Relaxed structures: In0.5625Ga0.4375As0.9375P0.0625/In0.25Al0.75As on InP(001)

Each layer is strained to the substrate's lattice, and an alloy is one quasirandom cell.

A superlattice of the two layers (Al17As47Ga10In21P), relaxed in r2SCAN:
96
Lattice="8.3226 0 0 0 8.3226 0 0 0 34.5672" pbc="T T T"
Ga 4.186 8.309 0.706
In 8.322 8.312 0.687
In 0.002 4.174 0.761
Ga 4.181 4.176 0.771
As 6.158 0.002 2.138
As 2.184 8.245 2.145
As 2.197 4.245 2.234
As 6.145 4.156 2.21
Ga 2.148 6.285 3.643
In 2.142 2.045 3.697
In 6.191 2.051 3.73
In 6.204 6.267 3.72
As 0.133 6.258 5.062
As 0.009 2.069 5.201
As 4.05 6.349 5.207
As 4.16 1.959 5.348
In 0.056 4.207 6.688
In 4.125 4.195 6.689
Ga 4.164 8.27 6.747
In 8.322 8.278 6.726
P 6.135 8.207 8.098
As 6.24 4.269 8.19
As 2.184 8.318 8.213
As 2.102 4.158 8.313
Ga 6.185 6.31 9.541
In 6.186 2.013 9.556
Ga 2.132 2.051 9.61
Ga 2.122 6.267 9.596
As 8.309 6.288 10.825
As 0.097 2.047 10.939
As 4.159 6.265 11.011
As 4.059 2.062 11.126
In 0.037 4.207 12.397
Ga 4.126 4.203 12.405
In 0.047 8.285 12.485
Ga 4.115 8.284 12.47
As 6.136 4.166 13.775
As 6.139 8.321 13.845
As 2.191 4.279 13.919
As 2.186 8.211 14.004
In 2.147 2.112 15.412
In 6.175 2.108 15.363
Ga 2.152 6.215 15.448
In 6.187 6.217 15.372
As 0.073 6.136 16.792
As 8.3 2.19 16.862
As 4.186 2.087 17.046
As 4.106 6.233 16.972
Al 4.18 4.173 18.346
Al 8.301 4.177 18.281
Al 4.182 8.309 18.336
In 8.292 8.308 18.269
As 2.063 4.163 19.597
As 2.16 0.001 19.677
As 6.255 4.174 19.736
As 6.156 8.317 19.815
Al 6.233 6.23 21.147
In 2.084 2.103 21.192
Al 6.232 2.098 21.158
In 2.084 6.223 21.192
As 8.213 2.081 22.639
As 4.279 6.233 22.627
As 8.2 6.243 22.615
As 4.266 2.09 22.652
Al 4.205 4.175 23.971
Al 8.267 4.176 23.97
Al 4.209 8.308 23.975
Al 8.271 8.309 23.973
As 2.082 4.258 25.234
As 2.076 8.226 25.257
As 6.243 0 25.396
As 6.228 4.162 25.374
In 2.091 2.092 26.726
Al 6.229 2.094 26.729
Al 2.089 6.228 26.715
Al 6.23 6.229 26.728
As 8.208 2.172 28.145
As 8.308 6.149 28.056
As 4.174 6.244 28.107
As 4.273 2.076 28.196
Al 4.204 4.178 29.498
Al 8.261 4.18 29.539
Al 4.21 8.305 29.513
In 8.251 8.3 29.567
As 2.092 4.161 30.749
As 2.194 0.001 30.861
As 6.204 4.176 30.98
As 6.1 8.313 31.093
In 2.14 2.115 32.365
Al 6.182 2.11 32.409
In 2.144 6.209 32.364
Al 6.187 6.215 32.407
As 8.242 2.103 33.737
As 8.239 6.221 33.719
As 4.237 2.11 33.948
As 4.252 6.213 33.929
